Relaxed structures from a DFT study of Al on Ni's site at the 1/2⟨110⟩ edge dislocation in Ni (Fm-3m)

They can include metastable forms and reference structures, such as a clean host or a free molecule. Learned potentials proposed many of the starting structures, and made any amorphous part.

The defect in the dipole's cell (AlNi743, net moment 476.1 μB), relaxed in RPBE with the first 502 atoms held:
744
Lattice="39.1815 0 0 0.065 24.6281 2.177 0 0 8.7077" pbc="T T T"
Ni 13.014 1.258 0.639
Ni 28.683 6.847 0.636
Ni 23.668 6.92 0.636
Ni 26.174 6.865 0.636
Ni 31.193 6.863 0.636
Ni 33.701 6.915 0.635
Ni 21.172 7.009 0.636
Ni 36.202 7.001 0.634
Ni 18.698 7.128 0.649
Ni 38.684 7.111 0.64
Ni 26.06 0.731 0.725
Ni 28.665 0.705 0.728
Ni 31.269 0.728 0.726
Ni 23.46 0.802 0.715
Ni 33.866 0.796 0.716
Ni 20.858 0.911 0.698
Ni 36.464 0.9 0.699
Ni 18.248 1.038 0.679
Ni 39.068 1.021 0.682
Ni 15.633 1.165 0.658
Ni 1.95 7.242 0.672
Ni 16.267 7.271 0.694
Ni 4.35 7.377 0.751
Ni 13.881 7.39 0.792
Ni 6.726 7.414 0.866
Ni 9.112 7.386 0.933
Ni 11.504 7.396 0.901
Ni 17.029 3.124 1.344
Ni 3.725 3.226 1.322
Ni 14.4 3.247 1.309
Ni 6.372 3.305 1.284
Ni 9.052 3.316 1.261
Ni 11.738 3.307 1.273
Ni 25.069 15.135 1.347
Ni 24.807 2.797 1.403
Ni 27.382 2.752 1.409
Ni 29.956 2.751 1.409
Ni 32.53 2.794 1.404
Ni 22.227 2.881 1.39
Ni 35.106 2.874 1.392
Ni 19.637 2.994 1.37
Ni 37.691 2.981 1.375
Ni 1.107 3.103 1.352
Ni 24.971 8.947 1.364
Ni 27.45 8.913 1.356
Ni 29.931 8.911 1.356
Ni 32.411 8.943 1.363
Ni 22.498 9.021 1.375
Ni 34.887 9.013 1.372
Ni 20.04 9.131 1.393
Ni 37.35 9.117 1.386
Ni 0.614 9.246 1.412
Ni 17.6 9.268 1.424
Ni 32.336 15.127 1.351
Ni 22.64 15.215 1.405
Ni 34.765 15.207 1.408
Ni 20.211 15.354 1.45
Ni 15.171 9.404 1.471
Ni 12.743 9.474 1.529
Ni 17.768 15.489 1.479
Ni 7.706 5.32 1.839
Ni 10.4 5.315 1.826
Ni 4.979 5.29 1.928
Ni 13.115 5.297 1.888
Ni 28.704 17.22 1.934
Ni 18.449 5.08 2.047
Ni 2.304 5.186 2.016
Ni 15.824 5.208 1.991
Ni 26.314 17.205 1.98
Ni 31.092 17.194 1.988
Ni 26.131 4.813 2.101
Ni 28.675 4.793 2.104
Ni 31.219 4.811 2.102
Ni 23.583 4.872 2.093
Ni 33.765 4.868 2.095
Ni 21.026 4.964 2.076
Ni 36.318 4.956 2.081
Ni 38.884 5.065 2.058
Ni 23.775 11.042 2.103
Ni 26.235 10.99 2.083
Ni 28.695 10.974 2.074
Ni 31.156 10.986 2.083
Ni 33.618 11.035 2.101
Ni 21.322 11.14 2.126
Ni 36.073 11.129 2.122
Ni 23.938 17.223 2.092
Ni 33.468 17.216 2.102
Ni 18.88 11.273 2.152
Ni 16.441 11.41 2.183
Ni 21.547 17.353 2.184
Ni 19.109 17.493 2.223
Ni 27.405 23.308 2.239
Ni 30.05 23.306 2.238
Ni 24.772 23.355 2.228
Ni 32.679 23.351 2.227
Ni 35.293 23.446 2.207
Ni 22.154 23.455 2.208
Ni 19.539 23.582 2.188
Ni 16.931 23.709 2.169
Ni 16.941 1.103 2.846
Ni 14.324 1.217 2.825
Ni 29.938 6.85 2.813
Ni 24.92 6.888 2.813
Ni 27.428 6.852 2.813
Ni 32.447 6.885 2.813
Ni 22.418 6.961 2.812
Ni 34.953 6.954 2.812
Ni 19.931 7.065 2.817
Ni 37.446 7.053 2.812
Ni 0.732 7.174 2.829
Ni 17.476 7.196 2.843
Ni 27.479 13.049 2.788
Ni 29.92 13.046 2.789
Ni 25.035 13.074 2.814
Ni 32.365 13.067 2.815
Ni 34.812 13.142 2.85
Ni 22.589 13.151 2.85
Ni 27.362 0.712 2.904
Ni 29.968 0.711 2.905
Ni 24.76 0.761 2.898
Ni 32.568 0.757 2.899
Ni 35.164 0.845 2.885
Ni 22.16 0.853 2.884
Ni 19.554 0.973 2.865
Ni 37.765 0.959 2.868
Ni 3.156 7.313 2.882
Ni 15.07 7.342 2.914
Ni 20.15 13.279 2.883
Ni 17.709 13.417 2.911
Ni 5.539 7.412 2.986
Ni 12.693 7.405 3.028
Ni 20.642 19.477 3.014
Ni 18.051 19.599 2.978
Ni 7.917 7.398 3.088
Ni 10.31 7.385 3.107
Ni 34.149 19.347 3.078
Ni 23.295 19.355 3.089
Ni 26.022 19.294 3.191
Ni 28.723 19.287 3.222
Ni 31.426 19.287 3.182
Ni 7.709 3.316 3.446
Ni 10.396 3.313 3.439
Ni 38.988 3.041 3.541
Ni 18.335 3.058 3.535
Ni 2.413 3.166 3.515
Ni 15.718 3.189 3.505
Ni 5.044 3.275 3.48
Ni 13.074 3.287 3.467
Ni 26.21 8.926 3.536
Ni 28.69 8.908 3.532
Ni 31.171 8.923 3.536
Ni 23.733 8.979 3.546
Ni 33.65 8.973 3.544
Ni 26.282 15.124 3.499
Ni 28.702 15.123 3.478
Ni 31.123 15.117 3.502
Ni 28.669 2.746 3.586
Ni 23.518 2.835 3.574
Ni 26.095 2.769 3.584
Ni 31.243 2.767 3.585
Ni 33.817 2.83 3.576
Ni 20.934 2.935 3.558
Ni 36.397 2.925 3.561
Ni 21.267 9.072 3.56
Ni 36.121 9.061 3.555
Ni 18.818 9.197 3.583
Ni 38.576 9.179 3.574
Ni 16.385 9.34 3.623
Ni 23.854 15.164 3.553
Ni 33.551 15.156 3.557
Ni 21.427 15.282 3.606
Ni 35.98 15.273 3.609
Ni 18.992 15.424 3.644
Ni 13.957 9.45 3.677
Ni 16.54 15.546 3.665
Ni 32.739 21.32 3.747
Ni 22.068 21.431 3.714
Ni 35.373 21.423 3.711
Ni 19.453 21.563 3.685
Ni 16.857 21.684 3.663
Ni 24.708 21.325 3.751
Ni 27.382 21.292 3.781
Ni 30.07 21.288 3.779
Ni 9.055 5.318 4.001
Ni 11.751 5.312 4.023
Ni 6.346 5.315 4.052
Ni 14.48 5.262 4.12
Ni 27.507 17.217 4.121
Ni 29.9 17.211 4.126
Ni 19.742 5.019 4.241
Ni 37.598 5.008 4.248
Ni 0.997 5.125 4.218
Ni 17.145 5.144 4.201
Ni 3.63 5.245 4.156
Ni 25.125 17.199 4.21
Ni 32.28 17.189 4.22
Ni 24.858 4.838 4.275
Ni 27.404 4.798 4.28
Ni 29.947 4.797 4.28
Ni 32.491 4.835 4.277
Ni 22.306 4.915 4.263
Ni 35.04 4.909 4.266
Ni 25.005 11.011 4.269
Ni 27.465 10.979 4.253
Ni 29.926 10.977 4.254
Ni 32.387 11.005 4.269
Ni 22.548 11.086 4.291
Ni 34.847 11.077 4.288
Ni 20.1 11.204 4.315
Ni 37.297 11.19 4.31
Ni 17.661 11.343 4.344
Ni 22.747 17.28 4.322
Ni 34.66 17.274 4.329
Ni 15.63 23.765 4.337
Ni 15.22 11.467 4.377
Ni 20.335 17.426 4.386
Ni 17.874 17.554 4.407
Ni 26.086 23.325 4.412
Ni 28.728 23.302 4.417
Ni 31.367 23.322 4.411
Ni 23.463 23.399 4.395
Ni 33.986 23.393 4.394
Ni 20.846 23.517 4.375
Ni 36.598 23.506 4.375
Ni 18.234 23.647 4.355
Ni 18.248 1.038 5.032
Ni 39.068 1.021 5.036
Ni 15.633 1.165 5.012
Ni 13.014 1.258 4.993
Ni 28.683 6.847 4.99
Ni 23.668 6.92 4.989
Ni 26.174 6.865 4.99
Ni 31.193 6.863 4.99
Ni 33.701 6.915 4.989
Ni 21.172 7.009 4.99
Ni 36.202 7.001 4.988
Ni 18.698 7.128 5.003
Ni 38.684 7.111 4.994
Ni 1.95 7.242 5.026
Ni 16.267 7.271 5.048
Ni 28.699 13.046 4.962
Ni 23.811 13.104 5.009
Ni 26.257 13.056 4.975
Ni 31.142 13.051 4.976
Ni 33.589 13.097 5.01
Ni 21.369 13.211 5.044
Ni 36.033 13.2 5.043
Ni 26.06 0.731 5.079
Ni 28.665 0.706 5.082
Ni 31.269 0.728 5.08
Ni 23.46 0.802 5.069
Ni 33.866 0.796 5.069
Ni 20.858 0.911 5.052
Ni 36.464 0.9 5.053
Ni 4.35 7.376 5.105
Ni 13.881 7.39 5.146
Ni 18.93 13.349 5.075
Ni 16.486 13.479 5.1
Ni 16.768 19.653 5.144
Ni 6.726 7.414 5.22
Ni 21.957 19.413 5.221
Ni 35.48 19.403 5.214
Ni 19.341 19.54 5.171
Ni 9.112 7.386 5.287
Ni 11.504 7.395 5.255
Ni 24.656 19.314 5.321
Ni 32.793 19.306 5.309
Ni 27.377 19.29 5.393
Ni 30.069 19.285 5.389
Ni 6.372 3.305 5.638
Ni 9.051 3.316 5.615
Ni 11.738 3.307 5.626
Ni 22.227 2.881 5.744
Ni 35.106 2.874 5.746
Ni 19.637 2.994 5.724
Ni 37.691 2.981 5.728
Ni 1.107 3.103 5.706
Ni 17.029 3.124 5.698
Ni 3.725 3.226 5.675
Ni 14.4 3.247 5.663
Ni 24.971 8.947 5.717
Ni 27.45 8.913 5.71
Ni 29.931 8.911 5.71
Ni 32.411 8.943 5.716
Ni 22.498 9.021 5.729
Ni 34.887 9.013 5.726
Ni 20.04 9.131 5.746
Ni 37.35 9.117 5.739
Ni 25.069 15.135 5.701
Ni 27.492 15.124 5.66
Ni 29.911 15.119 5.662
Ni 32.336 15.127 5.705
Ni 24.807 2.797 5.757
Ni 27.382 2.752 5.762
Ni 29.956 2.751 5.763
Ni 32.53 2.794 5.758
Ni 0.614 9.246 5.765
Ni 17.6 9.268 5.778
Ni 15.171 9.404 5.825
Ni 22.64 15.215 5.758
Ni 34.765 15.207 5.761
Ni 20.211 15.354 5.804
Ni 17.768 15.489 5.833
Ni 18.153 21.625 5.85
Ni 12.743 9.474 5.883
Ni 26.041 21.301 5.946
Ni 31.409 21.295 5.943
Ni 23.384 21.371 5.908
Ni 34.06 21.365 5.905
Ni 20.758 21.497 5.875
Ni 28.726 21.289 5.962
Ni 7.706 5.32 6.193
Ni 10.4 5.315 6.18
Ni 13.115 5.297 6.241
Ni 15.824 5.208 6.345
Ni 4.98 5.29 6.282
Ni 26.314 17.205 6.333
Ni 28.704 17.22 6.288
Ni 31.092 17.194 6.342
Ni 23.583 4.872 6.447
Ni 33.765 4.868 6.449
Ni 21.026 4.964 6.43
Ni 36.318 4.956 6.435
Ni 18.449 5.08 6.401
Ni 38.884 5.065 6.412
Ni 2.304 5.186 6.37
Ni 26.235 10.99 6.437
Ni 28.695 10.974 6.428
Ni 31.156 10.986 6.437
Ni 23.938 17.223 6.446
Ni 26.131 4.813 6.455
Ni 28.675 4.793 6.458
Ni 31.219 4.811 6.456
Ni 23.775 11.042 6.457
Ni 33.618 11.035 6.455
Ni 21.322 11.14 6.479
Ni 36.073 11.129 6.476
Ni 18.88 11.273 6.506
Ni 16.441 11.41 6.537
Ni 33.468 17.216 6.456
Ni 21.547 17.353 6.537
Ni 19.539 23.582 6.542
Ni 16.931 23.709 6.523
Ni 19.109 17.493 6.577
Ni 27.405 23.308 6.593
Ni 30.05 23.306 6.592
Ni 24.772 23.355 6.582
Ni 32.679 23.351 6.581
Ni 35.293 23.446 6.561
Ni 22.154 23.455 6.562
Ni 27.479 13.049 7.142
Ni 29.92 13.046 7.142
Ni 35.164 0.845 7.239
Ni 22.16 0.853 7.238
Ni 19.554 0.973 7.219
Ni 37.765 0.959 7.222
Ni 16.941 1.103 7.2
Ni 14.324 1.217 7.179
Ni 29.938 6.85 7.167
Ni 24.92 6.888 7.167
Ni 27.428 6.852 7.167
Ni 32.447 6.885 7.167
Ni 22.418 6.961 7.166
Ni 34.953 6.954 7.166
Ni 19.931 7.065 7.171
Ni 37.446 7.053 7.167
Ni 0.732 7.174 7.183
Ni 17.476 7.196 7.197
Ni 3.156 7.313 7.236
Ni 25.035 13.074 7.168
Ni 32.365 13.067 7.169
Ni 34.812 13.142 7.204
Ni 22.589 13.151 7.204
Ni 20.15 13.279 7.237
Ni 27.362 0.712 7.258
Ni 29.968 0.711 7.259
Ni 24.76 0.761 7.252
Ni 32.568 0.757 7.253
Ni 15.07 7.342 7.268
Ni 5.539 7.412 7.34
Ni 17.709 13.417 7.265
Ni 18.051 19.599 7.332
Ni 7.917 7.398 7.442
Ni 12.694 7.405 7.382
Ni 34.149 19.347 7.432
Ni 23.294 19.354 7.442
Ni 20.642 19.477 7.368
Ni 10.31 7.385 7.461
Ni 26.022 19.294 7.545
Ni 31.426 19.287 7.536
Ni 28.723 19.288 7.576
Ni 5.044 3.275 7.834
Ni 7.709 3.316 7.8
Ni 10.396 3.314 7.793
Ni 13.074 3.287 7.821
Ni 28.702 15.123 7.833
Ni 28.669 2.746 7.94
Ni 23.518 2.835 7.928
Ni 26.095 2.769 7.938
Ni 31.243 2.767 7.939
Ni 33.817 2.83 7.93
Ni 20.934 2.935 7.912
Ni 36.397 2.925 7.915
Ni 38.988 3.041 7.895
Ni 18.335 3.058 7.889
Ni 2.413 3.167 7.869
Ni 15.718 3.19 7.859
Ni 26.21 8.926 7.89
Ni 28.69 8.908 7.886
Ni 31.171 8.923 7.89
Ni 23.733 8.979 7.9
Ni 33.65 8.973 7.898
Ni 21.267 9.072 7.914
Ni 36.121 9.061 7.909
Ni 18.818 9.197 7.937
Ni 38.576 9.179 7.928
Ni 26.282 15.124 7.853
Ni 31.123 15.117 7.856
Ni 23.854 15.164 7.907
Ni 33.551 15.156 7.911
Ni 16.385 9.34 7.977
Ni 13.957 9.45 8.031
Ni 21.427 15.282 7.961
Ni 35.98 15.273 7.963
Ni 18.992 15.424 7.998
Ni 16.54 15.546 8.019
Ni 19.453 21.563 8.038
Ni 16.857 21.684 8.016
Ni 24.707 21.325 8.105
Ni 27.382 21.292 8.135
Ni 30.069 21.288 8.133
Ni 32.739 21.32 8.101
Ni 22.068 21.431 8.067
Ni 35.373 21.423 8.065
Ni 6.346 5.315 8.406
Ni 9.054 5.318 8.355
Ni 11.751 5.312 8.377
Ni 3.63 5.245 8.51
Ni 14.48 5.262 8.474
Ni 27.507 17.217 8.475
Ni 29.901 17.211 8.48
Ni 24.858 4.838 8.629
Ni 27.404 4.798 8.634
Ni 29.947 4.797 8.635
Ni 32.491 4.835 8.631
Ni 22.306 4.915 8.617
Ni 35.04 4.909 8.62
Ni 19.742 5.019 8.595
Ni 37.598 5.008 8.602
Ni 0.997 5.125 8.572
Ni 17.145 5.144 8.556
Ni 25.005 11.011 8.623
Ni 27.465 10.979 8.608
Ni 29.926 10.976 8.608
Ni 32.387 11.005 8.623
Ni 22.548 11.086 8.645
Ni 34.847 11.077 8.642
Ni 25.125 17.2 8.564
Ni 32.28 17.189 8.575
Ni 20.1 11.204 8.669
Ni 37.297 11.19 8.664
Ni 17.661 11.343 8.698
Ni 15.22 11.467 8.731
Ni 22.747 17.28 8.676
Ni 34.66 17.274 8.683
Ni 20.335 17.426 8.74
Ni 23.463 23.399 8.749
Ni 33.986 23.393 8.749
Ni 20.846 23.517 8.729
Ni 36.598 23.506 8.729
Ni 18.234 23.647 8.709
Ni 15.63 23.765 8.691
Ni 17.874 17.554 8.761
Ni 26.086 23.325 8.766
Ni 28.728 23.303 8.771
Ni 31.367 23.322 8.765
Ni 28.699 13.046 9.315
Ni 26.258 13.056 9.329
Ni 31.142 13.051 9.331
Ni 23.811 13.104 9.363
Ni 33.589 13.097 9.364
Ni 21.369 13.211 9.398
Ni 36.033 13.2 9.397
Ni 18.93 13.349 9.429
Ni 16.486 13.479 9.454
Ni 19.341 19.54 9.525
Ni 16.768 19.653 9.498
Ni 21.957 19.413 9.576
Ni 35.48 19.403 9.569
Ni 24.656 19.314 9.675
Ni 27.377 19.289 9.747
Ni 30.069 19.285 9.744
Ni 32.793 19.306 9.663
Ni 27.492 15.124 10.014
Ni 29.911 15.119 10.016
Ni 20.758 21.497 10.229
Ni 18.153 21.625 10.204
Ni 26.041 21.301 10.3
Ni 28.726 21.289 10.316
Ni 31.409 21.295 10.297
Ni 23.384 21.371 10.262
Ni 34.06 21.365 10.259
Ni 5.108 1.245 0.643
Ni 7.734 1.296 0.63
Ni 10.38 1.3 0.629
Ni 2.494 1.145 0.663
Ni 3.046 9.381 1.454
Ni 5.475 9.472 1.51
Ni 37.194 15.341 1.452
Ni 0.455 15.471 1.479
Ni 2.916 15.579 1.494
Ni 5.386 15.643 1.502
Ni 15.309 15.595 1.495
Ni 7.88 15.679 1.509
Ni 10.358 15.692 1.512
Ni 12.837 15.662 1.505
Ni 7.901 9.486 1.558
Ni 10.321 9.479 1.565
Ni 38.518 11.255 2.146
Ni 6.521 23.872 2.142
Ni 9.124 23.902 2.139
Ni 11.729 23.88 2.142
Ni 1.777 11.389 2.175
Ni 4.22 11.495 2.209
Ni 6.667 11.55 2.243
Ni 13.998 11.509 2.218
Ni 35.862 17.344 2.189
Ni 38.301 17.478 2.225
Ni 1.59 17.591 2.234
Ni 16.632 17.608 2.233
Ni 4.086 17.681 2.233
Al 6.609 17.739 2.234
Ni 11.64 17.743 2.233
Ni 14.137 17.693 2.233
Ni 9.134 17.759 2.233
Ni 37.902 23.568 2.189
Ni 1.325 23.69 2.171
Ni 3.923 23.8 2.153
Ni 14.33 23.814 2.152
Ni 9.111 11.557 2.262
Ni 11.552 11.551 2.251
Ni 1.189 1.083 2.85
Ni 3.801 1.2 2.83
Ni 6.419 1.277 2.813
Ni 9.056 1.303 2.805
Ni 11.7 1.285 2.81
Ni 37.252 13.266 2.881
Ni 0.512 13.399 2.909
Ni 2.962 13.516 2.931
Ni 15.26 13.531 2.934
Ni 5.295 19.776 2.949
Ni 7.859 19.819 2.945
Ni 10.396 19.81 2.943
Ni 12.941 19.774 2.948
Ni 5.42 13.59 2.952
Ni 7.881 13.623 2.969
Ni 10.341 13.628 2.97
Ni 12.802 13.6 2.956
Ni 36.79 19.465 3.01
Ni 0.192 19.583 2.978
Ni 2.752 19.686 2.958
Ni 15.49 19.701 2.958
Ni 1.832 9.315 3.608
Ni 38.415 15.409 3.645
Ni 3.967 21.774 3.65
Ni 6.55 21.836 3.636
Ni 11.7 21.842 3.639
Ni 14.275 21.78 3.647
Ni 9.131 21.869 3.638
Ni 4.26 9.437 3.658
Ni 6.689 9.486 3.715
Ni 9.111 9.482 3.744
Ni 11.531 9.481 3.729
Ni 1.686 15.531 3.664
Ni 4.157 15.625 3.677
Ni 14.073 15.634 3.678
Ni 6.633 15.666 3.695
Ni 9.112 15.699 3.69
Ni 11.595 15.684 3.686
Ni 37.982 21.549 3.684
Ni 1.391 21.667 3.664
Ni 0.557 11.322 4.337
Ni 2.623 23.748 4.34
Ni 5.221 23.842 4.323
Ni 7.821 23.893 4.316
Ni 10.428 23.897 4.318
Ni 13.031 23.853 4.323
Ni 2.997 11.449 4.368
Ni 5.443 11.53 4.404
Ni 12.774 11.536 4.413
Ni 7.89 11.556 4.433
Ni 10.331 11.557 4.436
Ni 37.076 17.414 4.389
Ni 0.355 17.538 4.41
Ni 2.845 17.641 4.411
Ni 5.346 17.713 4.42
Ni 12.885 17.723 4.411
Ni 15.386 17.654 4.41
Ni 7.871 17.753 4.42
Ni 10.377 17.757 4.41
Ni 39.204 23.631 4.357
Ni 2.495 1.143 5.017
Ni 5.108 1.245 4.997
Ni 7.734 1.296 4.984
Ni 10.379 1.298 4.983
Ni 38.472 13.333 5.072
Ni 1.735 13.461 5.097
Ni 4.191 13.561 5.118
Ni 6.651 13.605 5.145
Ni 9.111 13.631 5.148
Ni 11.572 13.618 5.141
Ni 14.032 13.571 5.122
Ni 1.476 19.637 5.143
Ni 4.027 19.729 5.127
Ni 14.214 19.742 5.129
Ni 6.578 19.787 5.116
Ni 9.126 19.814 5.117
Ni 11.666 19.796 5.121
Ni 38.088 19.525 5.168
Ni 3.046 9.381 5.808
Ni 37.195 15.342 5.806
Ni 0.457 15.472 5.833
Ni 2.918 15.581 5.848
Ni 15.308 15.595 5.849
Ni 2.683 21.719 5.833
Ni 15.565 21.736 5.831
Ni 5.262 21.803 5.814
Ni 12.986 21.816 5.819
Ni 7.838 21.851 5.808
Ni 10.413 21.857 5.815
Ni 5.475 9.472 5.864
Ni 7.901 9.486 5.912
Ni 10.321 9.48 5.919
Ni 5.393 15.655 5.863
Ni 7.874 15.692 5.871
Ni 10.356 15.694 5.865
Ni 12.835 15.663 5.859
Ni 36.68 21.485 5.874
Ni 0.099 21.609 5.851
Ni 38.518 11.255 6.499
Ni 1.776 11.388 6.528
Ni 35.861 17.344 6.542
Ni 37.902 23.568 6.543
Ni 1.324 23.691 6.526
Ni 3.924 23.797 6.508
Ni 14.33 23.814 6.506
Ni 6.521 23.871 6.495
Ni 9.123 23.899 6.493
Ni 11.73 23.88 6.497
Ni 4.22 11.498 6.562
Ni 6.668 11.549 6.598
Ni 13.998 11.509 6.572
Ni 9.111 11.559 6.615
Ni 11.552 11.55 6.604
Ni 38.302 17.478 6.579
Ni 1.596 17.591 6.588
Ni 16.633 17.608 6.587
Ni 4.088 17.68 6.587
Ni 6.608 17.737 6.586
Ni 11.632 17.743 6.587
Ni 14.136 17.693 6.587
Ni 9.131 17.758 6.587
Ni 1.19 1.083 7.204
Ni 3.801 1.199 7.184
Ni 6.419 1.278 7.166
Ni 9.056 1.303 7.159
Ni 11.699 1.285 7.163
Ni 37.252 13.265 7.235
Ni 0.511 13.398 7.262
Ni 2.96 13.515 7.284
Ni 15.26 13.531 7.288
Ni 5.419 13.593 7.309
Ni 7.882 13.626 7.325
Ni 10.343 13.627 7.323
Ni 12.803 13.599 7.309
Ni 0.194 19.583 7.331
Ni 2.754 19.685 7.313
Ni 15.489 19.701 7.312
Ni 5.305 19.762 7.295
Ni 7.85 19.804 7.291
Ni 10.394 19.809 7.298
Ni 12.939 19.774 7.301
Ni 36.791 19.465 7.364
Ni 1.832 9.315 7.962
Ni 4.26 9.436 8.011
Ni 38.415 15.409 7.998
Ni 1.685 15.53 8.019
Ni 4.152 15.62 8.032
Ni 14.073 15.634 8.031
Ni 6.633 15.68 8.043
Ni 9.118 15.694 8.045
Ni 11.596 15.683 8.041
Ni 37.983 21.548 8.038
Ni 1.394 21.666 8.018
Ni 3.977 21.764 8.001
Ni 6.55 21.841 7.983
Ni 11.698 21.841 7.993
Ni 14.274 21.78 8.001
Ni 9.122 21.858 7.989
Ni 6.689 9.486 8.068
Ni 9.111 9.481 8.097
Ni 11.531 9.481 8.083
Ni 0.556 11.322 8.691
Ni 2.997 11.447 8.722
Ni 37.075 17.414 8.743
Ni 39.205 23.63 8.711
Ni 2.625 23.746 8.693
Ni 5.221 23.841 8.677
Ni 7.822 23.893 8.67
Ni 10.426 23.895 8.671
Ni 13.03 23.852 8.677
Ni 5.444 11.528 8.757
Ni 12.775 11.536 8.767
Ni 7.89 11.555 8.786
Ni 10.332 11.555 8.79
Ni 0.355 17.537 8.762
Ni 2.845 17.638 8.765
Ni 5.347 17.713 8.753
Ni 12.885 17.722 8.763
Ni 15.386 17.654 8.764
Ni 7.871 17.752 8.753
Ni 10.377 17.754 8.764
Ni 38.472 13.332 9.426
Ni 1.733 13.46 9.45
Ni 4.184 13.55 9.47
Ni 6.65 13.611 9.493
Ni 9.117 13.62 9.5
Ni 11.574 13.617 9.495
Ni 14.033 13.571 9.476
Ni 38.088 19.525 9.522
Ni 1.476 19.636 9.498
Ni 4.034 19.726 9.482
Ni 14.213 19.741 9.483
Ni 6.578 19.801 9.464
Ni 9.119 19.81 9.473
Ni 11.666 19.795 9.476
Ni 36.68 21.485 10.227
Ni 0.099 21.609 10.204
Ni 2.687 21.718 10.185
Ni 15.565 21.736 10.185
Ni 5.263 21.806 10.172
Ni 12.986 21.815 10.173
Ni 7.836 21.854 10.166
Ni 10.41 21.855 10.167
